Relaxed structures: amorphous SiO2/HfO2 with an oxide layer of 50% C and 50% Cs

Each slab has the added oxide between SiO2 below and HfO2 above. Learned potentials melted, quenched and relaxed it. DFT then relaxed only its middle, for up to 12 steps.

A slab (C4Cs4Hf24O106Si24), relaxed in r2SCAN:
162
Lattice="10.5 0 0 0 10.5 0 0 0 31" pbc="T T F"
O 3.967 4.629 5.461
O 3.258 1.998 5.697
O 1.226 3.705 5.753
O 4.621 7.228 5.794
Si 2.859 3.557 6.056
O 6.643 5.344 6.124
Si 5.016 5.669 6.208
O 9.648 1.973 6.525
O 9.304 4.615 6.504
O 6.356 9.007 6.459
O 3.869 9.921 6.513
O 8.404 7.239 6.562
Si 10.417 3.417 6.735
Si 4.815 8.59 6.728
O 8.76 9.915 6.686
Si 3.644 0.997 6.943
Si 8.084 5.656 6.889
Si 7.81 8.662 7.091
Si 8.967 0.831 7.474
O 5.014 1.647 7.532
O 2.965 3.715 7.668
O 4.716 5.544 7.786
O 7.546 1.38 8.032
O 2.458 1.23 8.086
O 0.539 3.223 8.254
O 4.599 8.04 8.258
O 2.336 6.853 8.442
O 8.011 5.58 8.518
Si 2.073 2.758 8.62
Si 6.07 1.26 8.679
Si 3.93 6.607 8.684
O 7.625 8.585 8.724
O 9.85 0.458 8.768
O 5.637 10.237 9.047
O 10.43 6.488 9.242
O 0.984 8.976 9.333
Si 1.241 7.385 9.521
Si 9.061 5.794 9.703
Si 6.578 9.156 9.816
O 5.982 2.158 10.035
Si 0.143 10.204 9.989
O 2.149 3.015 10.198
O 4.087 6.062 10.191
O 9.391 4.342 10.303
O 5.837 8.014 10.681
O 1.061 0.787 10.793
O 8.375 6.687 10.845
O 7.307 10.065 10.938
O 1.838 7.083 11.028
O 9.79 9.446 11.14
Si 1.388 2.237 11.436
Si 3.201 6.339 11.517
Si 6.237 2.466 11.616
O 7.752 2.996 11.822
Si 9.171 3.772 11.79
O 0.007 2.877 12.041
O 5.041 3.446 12.116
O 2.863 4.957 12.274
Si 5.662 7.714 12.276
Si 8.324 6.497 12.449
O 4.134 7.235 12.511
Si 6.955 10.287 12.503
O 6.137 1.168 12.594
O 2.565 2.356 12.568
Si 9.619 9.254 12.745
Si 3.588 3.605 12.81
O 9.001 5.055 12.808
O 6.734 6.608 12.813
O 9.152 7.72 13.092
O 5.966 9.113 13.053
O 8.379 10.218 13.265
O 0.491 9.645 13.453
O 3.681 3.832 14.431
C 0.444 10.149 14.839
O 0.8 0.819 14.923
O 5.742 3.324 15.227
C 4.617 3.832 15.406
Cs 3.791 0.423 15.457
O 0.061 9.305 15.663
Cs 1.321 5.935 16.033
O 4.269 4.319 16.517
Cs 7.694 9.276 16.596
O 8.035 4.393 16.657
O 4.926 8.598 16.937
O 6.268 1.642 17.446
C 8.091 5.42 17.396
Cs 10.079 1.561 17.618
Hf 6.138 3.502 17.554
O 9.15 6.104 17.59
O 2.451 0.966 17.696
O 3.164 7.485 17.743
C 4.248 8.154 17.856
O 6.95 5.732 17.986
O 4.729 3.091 19.139
O 7.54 3.182 19.122
O 7.895 0.061 19.177
O 1.104 5.681 19.226
O 4.679 8.271 19.162
Hf 2.992 1.632 19.329
O 1.376 2.941 19.289
O 8.046 7.83 19.437
O 1.026 8.21 19.438
O 4.716 0.42 19.453
O 4.505 5.747 19.477
Hf 9.924 6.899 19.544
Hf 6.465 1.337 19.598
Hf 2.719 6.761 19.754
Hf 6.248 6.764 19.768
O 9.506 5.202 20.473
O 2.625 0.03 20.671
Hf 0.988 4.067 20.745
Hf 8.158 9.442 20.821
O 9.898 10.414 20.844
Hf 4.516 4.168 20.924
O 6.502 5.187 20.912
Hf 8.087 3.844 20.956
Hf 4.558 9.628 20.999
O 2.73 5.192 21.087
Hf 1.015 9.424 21.07
O 6.403 10.428 21.214
O 6.322 2.632 21.32
O 3.016 2.739 21.308
O 9.825 2.853 21.344
O 9.826 7.89 21.332
O 2.931 8.044 21.318
O 6.126 7.982 21.303
O 1.079 0.941 22.935
O 4.583 0.942 22.94
O 8.08 0.944 22.938
O 1.081 6.191 22.936
O 4.583 6.192 22.939
O 8.076 6.192 22.94
O 1.083 3.467 23.131
O 4.584 3.469 23.131
O 8.078 3.47 23.133
O 1.081 8.719 23.131
O 4.584 8.719 23.132
O 8.079 8.72 23.13
Hf 2.833 2.353 23.419
Hf 6.331 2.352 23.423
Hf 9.83 2.353 23.42
Hf 2.832 7.604 23.417
Hf 6.332 7.602 23.421
Hf 9.83 7.604 23.42
Hf 1.083 4.939 24.519
Hf 4.583 4.939 24.522
Hf 8.08 4.938 24.524
Hf 1.082 10.191 24.52
Hf 4.584 10.188 24.523
Hf 8.082 10.189 24.522
O 2.828 0.984 24.892
O 6.335 0.983 24.898
O 9.834 0.983 24.895
O 2.834 3.791 24.946
O 9.831 3.789 24.946
O 2.829 6.233 24.889
O 6.331 6.231 24.896
O 9.833 6.23 24.89
O 2.834 9.043 24.944
O 6.332 9.04 24.949
O 9.83 9.041 24.946
O 6.33 3.788 24.953

A slab (C4Cs4Hf24O106Si24), relaxed in r2SCAN:
162
Lattice="10.5 0 0 0 10.5 0 0 0 31" pbc="T T F"
O 2.502 4.258 5.363
O 5.231 5.897 5.585
O 10.445 3.09 5.782
Si 3.899 4.96 6.013
O 7.493 2.953 6.207
O 7.966 6.501 6.242
O 4.702 3.563 6.34
Si 1.437 3.488 6.376
Si 9.06 3.06 6.722
Si 6.396 6.218 6.729
O 0.376 6.528 6.755
O 2.119 2.193 7.04
O 3.147 6.063 6.985
Si 6.14 3.351 7.09
Si 9.309 6.097 7.125
O 9.16 4.525 7.366
O 5.918 7.503 7.585
O 1.319 4.409 7.736
O 6.425 4.864 7.666
Si 1.668 5.991 7.676
O 9.197 1.808 7.755
O 5.834 2.175 8.159
O 5.696 10.062 8.324
O 3.481 0.656 8.405
Si 2.323 1.757 8.593
O 9.209 6.753 8.573
Si 6.169 8.598 8.745
Si 5.029 0.92 8.824
O 7.749 8.847 8.936
O 0.892 1.212 9.114
Si 9.854 1.72 9.238
O 1.892 6.64 9.155
Si 8.98 8.006 9.511
O 2.929 2.84 9.644
O 0.004 8.548 9.722
O 9.56 3.102 10.047
O 9.262 0.553 10.233
O 5.559 8.238 10.218
Si 1.133 7.504 10.28
O 4.913 1.293 10.421
Si 3.857 2.446 10.943
O 8.505 7.504 10.964
O 7.128 3.649 11.076
O 2.157 8.38 11.132
O 0.481 6.345 11.205
O 5.851 5.944 11.326
Si 8.654 3.325 11.4
O 4.578 3.732 11.525
Si 5.609 7.478 11.673
Si 9.524 0.579 11.853
Si 5.99 4.445 11.996
O 2.831 1.943 12.094
O 9.243 4.614 12.186
O 0.581 0.572 12.303
O 8.853 1.986 12.317
Si 8.349 8.222 12.398
Si 10.177 5.837 12.479
O 4.239 7.734 12.521
O 8.837 9.744 12.474
Si 2.815 8.48 12.605
O 6.783 8.051 12.699
Si 2.035 0.851 12.967
O 2.962 10.031 12.978
O 9.477 7.244 13.225
O 6.227 4.465 13.531
O 1.818 7.849 13.722
O 0.636 5.608 13.76
Si 0.571 7.113 14.445
O 1.993 1.479 14.489
Cs 3.524 4.241 14.687
O 9.608 3.329 14.929
O 8.358 1.379 15.094
C 8.957 2.373 15.052
O 0.869 10.256 15.403
C 1.593 0.723 15.599
Cs 7.745 5.789 15.857
O 0.104 7.317 15.875
O 6.936 8.854 16.245
O 2.054 1.157 16.698
C 6.11 8.749 17.152
O 5.463 7.595 17.335
O 8.171 3.187 17.401
O 3.527 3.157 17.497
O 4.896 4.918 17.527
C 4.652 3.677 17.743
Cs 2.22 8.21 17.658
Cs 8.963 10.467 17.755
O 5.818 9.741 17.964
O 5.613 2.886 18.16
Si 7.184 3.37 18.571
Hf 2.449 1.515 18.784
Hf 5.506 6.479 19.08
O 6.975 4.899 19.231
O 1.177 10.491 19.197
O 6.948 7.857 19.548
O 1.138 2.807 19.554
O 3.9 0.488 19.745
O 3.709 5.855 19.817
O 4.334 8.194 19.824
O 7.48 2.61 20.004
O 3.612 2.984 20.035
Hf 5.544 9.8 20.042
O 0.553 7.91 20.177
Hf 2.317 4.551 20.417
O 7.529 10.065 20.67
O 0.329 4.806 20.754
Hf 0.725 9.819 21.018
O 9.733 0.889 21.284
Hf 7.268 4.63 21.293
O 5.92 6.225 21.271
Hf 0.334 2.586 21.442
Hf 7.526 7.945 21.438
O 1.919 0.988 21.531
O 8.632 6.178 21.489
Hf 3.797 7.314 21.548
O 5.641 0.88 21.559
Hf 7.631 1.376 21.594
Hf 3.83 1.786 21.562
Hf 0.175 6.673 21.613
O 2.207 6.091 21.838
O 8.941 3.336 22.025
O 5.618 8.692 21.994
O 9.419 8.65 22.038
O 2.313 8.773 22.003
O 2.237 3.402 22.084
O 5.84 3.488 22.065
O 0.45 2.179 23.655
O 3.947 2.179 23.656
O 7.449 2.182 23.655
O 0.451 7.43 23.657
O 3.948 7.43 23.658
O 7.452 7.431 23.657
O 7.455 4.708 23.849
O 7.454 9.957 23.849
O 0.455 4.707 23.852
O 3.954 4.706 23.852
O 0.454 9.956 23.851
O 3.953 9.955 23.852
Hf 2.204 3.591 24.141
Hf 5.704 3.593 24.139
Hf 9.204 3.593 24.139
Hf 2.203 8.842 24.143
Hf 5.703 8.843 24.141
Hf 9.203 8.843 24.142
Hf 0.454 0.928 25.239
Hf 3.954 0.929 25.24
Hf 7.455 0.929 25.238
Hf 0.456 6.178 25.242
Hf 3.956 6.176 25.242
Hf 7.455 6.178 25.241
O 2.2 2.221 25.614
O 5.701 2.223 25.61
O 9.201 2.223 25.611
O 2.201 7.471 25.617
O 5.701 7.472 25.613
O 9.204 7.472 25.615
O 2.206 5.03 25.667
O 5.706 5.031 25.665
O 9.205 5.031 25.665
O 2.204 10.28 25.666
O 5.705 10.281 25.665
O 9.204 10.281 25.665

A slab (C4Cs4Hf24O106Si24), relaxed in r2SCAN:
162
Lattice="10.5 0 0 0 10.5 0 0 0 30" pbc="T T F"
O 4.016 4.548 5.109
O 1.372 5.433 5.228
O 9.2 5.596 5.181
O 5.059 8.904 5.19
O 6.581 5.103 5.315
O 3.246 7.139 5.289
O 7.426 7.683 5.354
O 7.062 10.428 5.427
O 5.934 2.507 5.473
O 8.515 2.015 5.576
O 2.529 9.743 5.567
O 0.161 3.307 5.749
Si 2.9 5.617 5.696
Si 5.436 4.038 5.78
Si 7.759 6.128 5.763
O 0.315 0.647 5.879
Si 0.003 4.905 5.902
Si 3.629 8.592 5.861
Si 6.535 8.962 5.856
Si 7.073 1.446 6.007
Si 9.963 1.967 6.279
Si 1.467 10.311 6.652
O 2.956 5.472 7.322
O 5.168 4.098 7.396
O 7.894 6.068 7.374
O 0.84 8.974 7.371
O 10.377 5.223 7.501
O 3.792 8.636 7.496
O 6.391 8.9 7.495
O 7.075 1.338 7.625
O 2.117 0.875 7.726
O 9.82 1.981 7.899
O 5.305 6.587 7.855
Si 4.356 5.309 8.12
O 4.625 1.343 8.204
Si 5.158 8.145 8.238
Si 9.157 5.873 8.354
Si 0.089 8.689 8.773
Si 3.155 1.285 8.914
Si 6.088 1.594 8.889
O 9.72 7.319 8.889
O 9.613 9.969 8.941
Si 9.786 1.057 9.207
O 6.525 3.051 9.497
O 8.599 4.923 9.572
O 2.977 2.69 9.682
O 4.138 5.299 9.69
O 5.096 8.288 9.817
O 3.083 0.062 9.986
O 1.178 8.662 9.976
O 0.588 1.359 10.115
O 6.045 0.554 10.151
O 8.561 1.435 10.164
Si 7.435 4.077 10.364
O 1.501 4.69 10.843
Si 2.185 9.57 10.877
Si 2.533 3.551 11.044
O 6.403 5.117 11.022
Si 4.798 5.246 11.164
Si 4.726 8.196 11.382
Si 0.831 1.331 11.737
Si 8.483 1.788 11.744
O 8.078 3.356 11.692
O 3.197 8.612 11.667
Si 5.968 0.313 11.751
O 3.948 4.056 11.84
O 4.751 6.681 11.94
O 1.299 10.307 12.02
O 1.954 2.397 12.103
Cs 10.441 6.503 12.05
O 5.793 9.202 12.093
O 7.409 0.766 12.388
O 4.729 1.069 12.444
O 9.91 1.605 12.483
C 4.662 1.568 13.819
O 5.678 2.172 14.199
O 2.651 6.769 14.167
O 3.618 1.303 14.406
O 9.822 5.689 14.73
C 3.538 7.171 14.792
Cs 1.784 3.683 14.907
Cs 7.279 4.263 15.204
Cs 6.848 9.563 15.317
O 4.451 7.551 15.417
C 9.836 6.512 15.685
O 8.71 1.583 16.04
O 0.478 6.902 16.186
O 8.683 6.977 16.153
O 0.455 1.282 16.263
C 9.738 1.03 16.54
O 9.48 0.225 17.559
O 6.275 0.458 17.936
O 2.893 5.707 17.887
O 6.296 5.714 17.904
O 2.922 0.475 17.987
O 2.865 2.961 17.954
O 6.318 2.951 17.984
O 9.816 5.597 18.044
O 2.846 8.177 18.026
O 6.321 8.197 17.982
O 9.844 2.74 18.208
Hf 1.063 6.886 18.245
O 9.835 8.142 18.2
Hf 1.256 1.718 18.27
Hf 7.957 1.697 18.326
Hf 8.12 6.87 18.267
Hf 4.593 1.612 18.408
Hf 4.581 6.897 18.366
Hf 6.332 4.348 19.498
Hf 9.84 4.275 19.536
Hf 2.839 4.351 19.489
Hf 2.814 9.534 19.491
Hf 6.34 9.534 19.501
O 0.977 0.196 19.553
Hf 9.806 9.507 19.58
O 8.112 0.214 19.702
O 1.115 5.442 19.727
O 4.6 0.185 19.826
O 8.057 5.436 19.754
O 4.585 5.474 19.799
O 1.186 2.919 19.962
O 4.577 2.923 19.962
O 8.001 2.924 19.972
O 1.119 8.186 19.986
O 4.59 8.17 19.965
O 8.031 8.168 19.977
O 2.833 4.071 21.644
O 6.335 4.072 21.644
O 9.833 4.071 21.643
O 2.832 9.323 21.656
O 6.335 9.322 21.654
O 9.831 9.322 21.659
O 2.833 1.542 21.843
O 6.33 1.543 21.844
O 9.831 1.543 21.845
O 2.833 6.796 21.848
O 6.332 6.795 21.847
O 9.833 6.795 21.849
Hf 1.083 2.657 22.125
Hf 4.582 2.656 22.128
Hf 8.081 2.658 22.126
Hf 1.083 7.91 22.141
Hf 4.583 7.908 22.138
Hf 8.082 7.909 22.139
Hf 2.832 0.073 23.238
Hf 6.332 0.071 23.237
Hf 9.831 0.075 23.239
Hf 2.832 5.318 23.23
Hf 6.332 5.318 23.23
Hf 9.832 5.317 23.23
O 1.082 4.022 23.6
O 4.583 4.022 23.601
O 8.085 4.023 23.6
O 1.083 9.277 23.615
O 4.586 9.274 23.612
O 8.08 9.276 23.615
O 1.082 1.218 23.655
O 4.58 1.216 23.658
O 8.08 1.218 23.656
O 1.082 6.463 23.659
O 4.581 6.462 23.66
O 8.08 6.463 23.659

A slab (C4Cs4Hf24O106Si24), relaxed in r2SCAN:
162
Lattice="10.5 0 0 0 10.5 0 0 0 31" pbc="T T F"
O 6.726 3.791 5.487
O 4.233 2.712 5.557
O 1.91 1.123 5.947
O 9.252 4.657 5.984
Si 5.255 3.833 6.173
O 4.84 5.424 6.151
O 0.233 6.815 6.301
O 0.331 9.541 6.322
Si 3.357 1.663 6.474
Si 7.985 3.82 6.515
O 4.16 0.255 6.701
O 8.288 2.269 6.834
O 8.543 8.26 6.776
Si 10.364 5.351 6.939
Si 10.164 8.204 6.936
Si 1.011 0.326 7.048
O 1.026 4.237 7.082
O 6.202 9.382 7.175
O 4.175 7.852 7.307
Si 4.406 6.244 7.517
Si 4.647 9.438 7.554
O 10.489 1.35 7.754
O 2.946 2.609 7.755
O 5.408 3.419 7.769
Si 7.622 9.087 7.829
O 7.623 4.59 7.906
O 3.037 5.492 7.908
Si 8.918 1.454 8.072
Si 2.288 4.052 8.083
O 8.337 10.475 8.166
O 1.908 10.267 8.273
O 9.9 5.67 8.471
O 10.433 8.205 8.55
O 5.475 5.844 8.726
Si 6.268 4.406 8.759
O 4.267 9.809 9.096
O 7.386 8.302 9.214
O 8.599 2.178 9.47
Si 10.288 6.881 9.477
O 1.924 3.921 9.633
Si 2.764 10.096 9.65
O 6.585 3.797 10.218
O 1.096 6.381 10.26
O 9.163 7.163 10.636
O 2.337 8.827 10.589
O 2.689 0.893 10.657
Si 7.651 2.638 10.671
Si 7.922 8.217 10.732
Si 1.583 4.942 10.825
O 6.895 1.37 11.263
O 8.395 9.646 11.316
O 0.359 1.547 11.695
O 0.415 4.215 11.659
O 2.885 5.208 11.729
O 6.733 7.698 11.728
O 8.62 3.246 11.816
Si 1.875 1.062 12.066
Si 2.684 8.668 12.191
Si 7.649 0.285 12.269
Si 10.14 2.91 12.253
O 4.292 8.581 12.316
Si 5.816 8.543 12.822
O 2.016 10.079 12.79
O 6.337 10.055 12.898
O 2.134 7.36 12.993
O 2.367 2.22 13.142
Si 2.887 5.852 13.247
O 8.61 0.923 13.32
Cs 6.928 5.143 13.458
O 10.453 3.024 13.86
O 4.26 5.843 13.974
O 1.864 4.822 14.075
Si 1.548 3.244 14.174
O 6.082 7.862 14.272
Cs 10.22 9.351 14.757
O 4.109 9.927 14.768
C 4.447 0.43 15.219
C 7.141 8.179 15.176
O 7.942 7.222 15.381
O 4.754 1.45 15.708
O 1.837 2.789 15.701
O 7.158 9.326 15.65
Cs 7.832 1.761 15.919
O 0.292 6.609 16.111
C 10.268 5.661 16.498
Cs 4.249 4.816 16.816
O 2.283 10.321 16.849
O 9.765 4.677 16.891
O 3.39 8.4 17.34
O 10.236 1.015 17.395
Hf 1.492 1.822 17.357
C 2.893 9.52 17.615
O 3.023 2.147 18.63
O 0.692 2.979 18.905
O 3.109 9.93 18.869
O 5.847 2.422 18.989
O 5.626 6.461 18.958
O 8.62 2.701 19.094
O 0.511 6.199 19.123
O 8.479 6.185 19.056
O 8.475 9.596 19.069
O 5.655 9.777 19.105
O 0.471 9.536 19.163
Hf 9.591 0.812 19.338
Hf 4.609 8.036 19.314
Hf 9.638 4.467 19.439
Hf 4.561 1.036 19.468
Hf 9.602 7.881 19.556
O 2.893 4.503 20.378
O 2.897 7.809 20.358
Hf 1.944 2.766 20.532
Hf 7.043 2.755 20.573
Hf 6.915 6.094 20.553
Hf 1.768 9.716 20.632
Hf 7.09 9.695 20.635
Hf 1.782 6.091 20.662
O 8.152 0.921 20.821
O 0.445 0.961 20.922
O 3.001 0.952 20.875
O 8.234 4.471 20.852
O 8.15 7.903 20.926
O 5.677 0.953 21.135
O 0.409 4.396 21.077
O 5.78 4.444 21.092
O 0.425 7.937 21.13
O 5.617 7.999 21.064
O 1.58 2.699 22.733
O 6.83 2.701 22.732
O 1.578 6.189 22.734
O 6.829 6.191 22.734
O 1.576 9.69 22.73
O 6.826 9.695 22.729
O 4.303 2.691 22.933
O 9.551 2.693 22.927
O 4.3 6.189 22.934
O 9.55 6.192 22.93
O 4.298 9.687 22.927
O 9.549 9.693 22.921
Hf 0.164 0.943 23.213
Hf 5.412 0.939 23.214
Hf 0.167 4.442 23.217
Hf 5.417 4.441 23.221
Hf 0.163 7.942 23.213
Hf 5.412 7.939 23.216
Hf 2.828 2.689 24.32
Hf 8.078 2.691 24.317
Hf 2.827 6.187 24.322
Hf 8.078 6.192 24.319
Hf 2.825 9.685 24.317
Hf 8.077 9.691 24.313
O 1.53 0.943 24.687
O 3.97 0.934 24.74
O 6.781 0.945 24.686
O 9.223 0.939 24.738
O 1.533 4.442 24.695
O 3.976 4.437 24.746
O 6.784 4.444 24.696
O 9.226 4.44 24.74
O 1.53 7.939 24.689
O 3.971 7.939 24.744
O 6.782 7.946 24.688
O 9.223 7.945 24.739

A slab (C4Cs4Hf24O106Si24), relaxed in r2SCAN:
162
Lattice="10.5 0 0 0 10.5 0 0 0 31" pbc="T T F"
O 2.177 1.953 5.234
O 4.917 3.121 5.496
O 10.025 1.533 5.652
O 7.594 2.522 5.748
O 1.139 9.95 5.754
O 7.888 10.375 5.881
Si 1.027 1.058 6.012
Si 3.613 2.255 6.007
O 4.228 0.771 6.181
Si 8.544 1.323 6.297
Si 6.32 3.353 6.333
O 6.665 4.953 6.341
O 7.317 7.693 6.278
O 0.892 7.412 6.493
O 9.104 5.886 6.614
O 3.289 8.769 6.632
O 0.946 4.78 6.835
Si 1.653 8.799 6.801
Si 7.544 6.204 6.921
Si 7.343 9.203 6.881
Si 0.102 6.146 7.143
Si 4.272 9.977 7.151
O 3.107 3.1 7.307
O 5.803 9.532 7.273
O 1.308 1.248 7.618
O 6.145 2.661 7.812
Si 2.081 4.221 7.842
O 8.712 1.345 7.941
O 3.034 5.487 8.198
O 8.376 9.32 8.161
O 1.35 9.315 8.343
O 3.615 0.023 8.536
O 7.179 6.339 8.5
Si 2.012 0.276 8.729
O 10.498 6.438 8.722
Si 8.544 0.18 9.065
O 5.316 4.502 9.243
O 1.375 3.84 9.251
Si 5.912 3.017 9.365
Si 4.019 5.415 9.475
O 4.643 6.865 9.607
Si 6.258 6.89 9.719
O 6.39 8.479 9.681
O 7.158 0.353 9.908
O 1.863 0.991 10.143
O 4.808 2.078 10.07
O 9.655 0.149 10.245
O 7.251 3.019 10.281
Si 10.147 6.379 10.283
Si 1.719 4.424 10.744
O 9.02 5.284 10.671
Si 6.46 9.646 10.749
O 3.286 4.827 10.782
O 9.585 7.823 10.769
O 0.964 5.826 11.065
O 6.657 6.181 11.116
O 5.122 10.268 11.377
Si 4.815 1.361 11.532
Si 1.862 1.628 11.654
O 1.427 3.195 11.719
Si 9.708 0.413 11.888
Si 7.437 2.676 11.882
Si 7.953 5.559 11.878
O 7.319 8.976 11.927
Si 8.75 8.238 12.128
O 3.372 1.481 12.194
O 8.622 1.603 12.166
O 0.67 0.835 12.353
O 6.023 2.042 12.388
O 7.689 4.129 12.585
O 9.557 9.506 12.727
O 8.522 6.778 12.834
Cs 3.426 8.783 14.207
O 2.118 1.391 14.558
O 1.099 4.63 14.635
C 0.263 3.83 14.78
O 9.902 3.058 14.854
O 5.8 6.833 15.059
C 1.965 1.122 15.76
C 6.232 7.137 16.195
O 1.807 10.381 16.154
O 1.963 2.085 16.648
Cs 3.413 5.626 16.562
O 6.312 8.392 16.567
Cs 9.03 9.578 16.918
O 6.613 6.22 17.029
Cs 5.807 2.494 17.365
O 3.627 8.291 17.423
O 9.928 5.028 17.48
O 0.756 7.812 17.938
O 9.862 2.872 18.035
C 9.293 4.008 17.974
Hf 2.06 9.359 18.023
O 3.799 0.182 18.324
Hf 5.278 9.206 18.279
O 8.087 4.158 18.406
O 6.81 0.03 18.462
O 0.632 0.46 18.569
Hf 1.419 2.362 18.623
Hf 0.38 6.147 19.029
O 3.404 2.674 19.108
O 1.471 4.345 19.076
O 5.165 4.827 19.106
Hf 6.929 5.833 19.161
O 8.856 6.764 19.321
O 5.809 7.513 19.314
O 2.361 6.566 19.606
O 8.971 9.494 19.946
Hf 3.417 4.641 19.986
O 2.132 9.526 20.061
Hf 3.798 0.884 20.263
O 5.192 9.761 20.317
Hf 7.281 0.133 20.459
Hf 0.131 0.035 20.561
O 1.715 1.645 20.606
O 5.574 1.771 20.637
O 8.961 1.41 20.753
O 0.169 6.143 21.129
Hf 8.948 7.703 21.137
O 7.13 6.083 21.207
Hf 2.087 7.76 21.251
Hf 5.419 7.878 21.345
O 3.919 6.021 21.392
O 0.228 8.702 21.542
O 7.235 8.804 21.573
O 3.574 3.532 21.851
O 3.686 8.57 21.948
O 0.189 3.41 22.207
O 7.243 3.418 22.213
O 3.675 1.027 22.433
O 0.263 0.865 22.497
O 7.13 0.903 22.492
Hf 5.535 2.373 22.626
Hf 8.951 2.362 22.632
Hf 1.893 2.377 22.667
O 1.946 6.806 23.066
O 5.447 6.805 23.06
O 8.96 6.802 23.064
Hf 0.217 5.268 23.264
Hf 3.717 5.272 23.263
Hf 7.222 5.269 23.262
O 1.95 9.376 23.742
O 5.456 9.378 23.73
O 8.95 9.372 23.745
O 1.966 4.283 23.761
O 5.467 4.285 23.759
O 8.966 4.279 23.77
Hf 0.196 10.475 24.29
Hf 3.698 10.477 24.279
Hf 7.199 10.477 24.291
O 1.956 1.313 24.445
O 5.455 1.313 24.447
O 8.957 1.309 24.463
Hf 1.953 7.708 24.871
Hf 5.454 7.713 24.866
Hf 8.957 7.705 24.872
O 0.207 6.454 25.009
O 3.707 6.458 25.003
O 7.207 6.46 25
O 0.202 8.895 25.591
O 3.709 8.899 25.582
O 7.196 8.898 25.591

A slab (C4Cs4Hf24O106Si24), relaxed in r2SCAN:
162
Lattice="10.5 0 0 0 10.5 0 0 0 30" pbc="T T F"
O 7.251 0.693 5.11
O 0.292 7.362 5.141
O 4.544 0.043 5.194
O 9.718 9.804 5.226
O 3.735 7.748 5.335
O 1.915 9.595 5.266
O 5.562 2.706 5.584
O 0.119 4.393 5.559
Si 5.759 1.071 5.747
Si 0.486 8.895 5.711
Si 3.477 9.357 5.716
Si 8.717 0.44 5.842
O 9.642 1.796 5.841
O 4.323 5.068 5.841
Si 0.344 5.976 6.038
Si 3.5 6.407 6.298
Si 5.507 4.121 6.456
O 1.92 6.02 6.515
Si 10.071 3.192 6.553
O 6.832 5.11 6.588
O 9.479 6.137 6.967
O 5.866 0.78 7.344
O 8.721 3.647 7.318
O 0.529 8.757 7.345
O 3.595 9.379 7.345
O 8.28 10.356 7.314
Si 8.234 5.179 7.455
O 4.152 6.838 7.724
O 6.113 8.684 7.73
O 0.654 3.058 7.769
O 5.189 3.599 7.964
Si 6.819 10.139 7.997
Si 4.563 8.34 8.149
O 0.574 0.648 8.341
Si 0.458 9.596 8.717
Si 1.062 2.045 8.941
O 2.681 2.185 8.948
O 8.146 5.484 9.037
O 9.695 8.938 9.497
O 6.958 10.272 9.621
O 4.333 8.48 9.726
Cs 2.626 5.473 9.827
O 1.606 9.533 9.91
Si 3.827 2.175 10.092
O 4.952 3.315 10.292
O 4.201 0.608 10.394
O 0.313 2.211 10.405
Si 8.513 5.346 10.593
O 9.556 6.577 10.91
Si 9.497 8.184 10.921
Si 4.248 9.563 10.922
Si 7.072 9.706 11.135
O 9.498 4.191 11.184
O 7.004 5.123 11.22
O 7.089 2.538 11.287
O 2.897 2.666 11.333
Si 6.075 3.792 11.329
O 7.939 8.372 11.27
Si 1.543 9.599 11.557
Si 10.21 2.887 11.796
O 5.61 9.439 11.769
O 0.181 8.771 11.914
O 3.04 9.043 11.889
O 7.857 0.184 12.139
O 1.584 0.541 12.322
Si 7.592 1.698 12.553
Si 2.269 1.998 12.622
O 9.114 2.216 12.818
O 5.267 3.892 12.753
O 0.981 3.003 12.855
O 6.376 1.742 13.664
O 3.554 1.965 13.665
Si 5.041 2.705 13.828
O 7.514 6.934 14.168
C 7.47 6.102 15.075
O 1.576 8.175 15.175
Cs 4.8 8.375 15.157
O 5.038 3.351 15.3
O 7.648 4.992 15.448
O 1.068 0.625 15.551
Cs 9.179 9.069 15.66
C 2.086 0.256 15.989
Cs 0.21 4.02 15.982
C 1.56 7.284 16.068
O 6.951 6.947 16.367
O 3.15 10.492 16.389
C 5.109 2.707 16.486
O 0.405 6.826 16.525
O 2.69 6.758 16.509
O 6.244 2.295 16.84
O 4.029 2.617 17.105
Hf 6.873 6.796 18.246
O 4.951 8.041 18.21
O 8.712 7.959 18.302
O 8.634 0.162 18.379
O 1.463 2.635 18.385
O 8.685 2.651 18.396
O 8.607 5.444 18.374
O 5.071 5.476 18.357
O 1.504 0.178 18.464
O 5.075 0.447 18.485
O 1.558 5.389 18.512
O 1.569 7.937 18.509
Hf 3.299 6.782 18.621
Hf 3.198 1.401 18.743
Hf 6.982 1.386 18.676
Hf 10.358 6.744 18.718
Hf 10.32 1.506 18.935
O 6.609 2.972 19.802
O 3.5 2.987 19.904
Hf 1.59 4.072 19.941
Hf 8.55 4.153 19.881
O 6.803 8.217 19.94
Hf 8.572 9.247 19.916
Hf 5.078 9.318 19.858
Hf 5.102 4.349 19.988
Hf 1.57 9.278 19.986
O 3.373 8.21 20.172
O 10.309 8.168 20.244
O 10.317 2.95 20.297
O 3.277 0.242 20.395
O 6.891 0.238 20.366
O 10.302 0.199 20.444
O 3.328 5.507 20.388
O 6.854 5.451 20.394
O 10.289 5.452 20.383
O 1.572 4.316 22.071
O 5.072 4.313 22.069
O 8.569 4.316 22.072
O 1.573 9.566 22.068
O 5.07 9.562 22.069
O 8.569 9.565 22.066
O 1.572 1.592 22.264
O 5.071 1.589 22.264
O 8.57 1.592 22.263
O 1.57 6.841 22.262
O 5.071 6.838 22.263
O 8.57 6.84 22.263
Hf 3.32 0.475 22.555
Hf 6.82 0.475 22.554
Hf 10.321 0.478 22.55
Hf 3.32 5.724 22.552
Hf 6.82 5.724 22.554
Hf 10.32 5.726 22.555
Hf 1.572 3.061 23.654
Hf 5.072 3.06 23.652
Hf 8.571 3.061 23.654
Hf 1.572 8.311 23.651
Hf 5.071 8.309 23.653
Hf 8.571 8.311 23.65
O 3.322 4.352 24.025
O 6.819 4.351 24.026
O 10.321 4.354 24.027
O 3.32 9.601 24.026
O 6.821 9.602 24.025
O 10.32 9.604 24.02
O 3.321 1.911 24.081
O 6.822 1.911 24.08
O 10.321 1.913 24.078
O 3.32 7.16 24.077
O 6.821 7.161 24.079
O 10.321 7.164 24.078
